Relaxed crystal structures

Ca2NBr (R-3m), relaxed in HSE06:
{"group": "R-3m", "cell": {"a": 3.701, "c": 20.673}, "sites": [["Ca", "6c", 0, 0, 0.2252], ["N", "3b", 0, 0, 0.5], ["Br", "3a", 0, 0, 0]]}

CaSiN2 (I-42d), relaxed in HSE06:
{"group": "I-42d", "cell": {"a": 5.219, "c": 7.033}, "sites": [["Ca", "4b", 0, 0, 0.5], ["Si", "4a", 0, 0, 0], ["N", "8d", 0.1465, 0.25, 0.125]]}

Ca2BN2Br (R-3m), relaxed in HSE06:
{"group": "R-3m", "cell": {"a": 3.865, "c": 25.973}, "sites": [["Ca", "6c", 0, 0, 0.2484], ["B", "3b", 0, 0, 0.5], ["N", "6c", 0, 0, 0.4485], ["Br", "3a", 0, 0, 0]]}

Ca2BN2Cl (R-3m), relaxed in HSE06:
{"group": "R-3m", "cell": {"a": 3.825, "c": 25.15}, "sites": [["Ca", "6c", 0, 0, 0.2518], ["B", "3b", 0, 0, 0.5], ["N", "6c", 0, 0, 0.4469], ["Cl", "3a", 0, 0, 0]]}

Ca2GeSiN4 (I-4), relaxed in HSE06:
{"group": "I-4", "cell": {"a": 5.311, "c": 7.118}, "sites": [["Ca", "2b", 0, 0, 0.5], ["Ca", "2d", 0, 0.5, 0.75], ["Si", "2a", 0, 0, 0], ["Ge", "2c", 0, 0.5, 0.25], ["N", "8g", 0.1586, 0.2405, 0.1205]]}

Ca2GeSiN4 (Cm), relaxed in HSE06:
{"group": "Cm", "cell": {"a": 12.144, "b": 3.099, "c": 5.323, "beta": 90.07}, "sites": [["Ca", "2a", 0.2108, 0, 0.957], ["Ca", "2a", 0.8642, 0, 0.4571], ["Si", "2a", 0.4617, 0, -0.012], ["Ge", "2a", 0.6112, 0, 0.487], ["N", "2a", 0.4868, 0, 0.3045], ["N", "2a", 0.5814, 0, 0.8228], ["N", "2a", 0.8795, 0, 0.9317], ["N", "2a", 0.2029, 0, 0.4311]]}

Ca2GeSiN4 (C2), relaxed in HSE06:
{"group": "C2", "cell": {"a": 7.202, "b": 8.032, "c": 4.961, "beta": 127.56}, "sites": [["Ca", "2a", 0, 0.357, 0], ["Ca", "2b", 0, 0.6487, 0.5], ["Si", "2a", 0, -0.0208, 0], ["Ge", "2b", 0, 0.0297, 0.5], ["N", "4c", 0.1765, 0.1058, 0.9419], ["N", "4c", 0.1755, 0.8951, 0.4129]]}
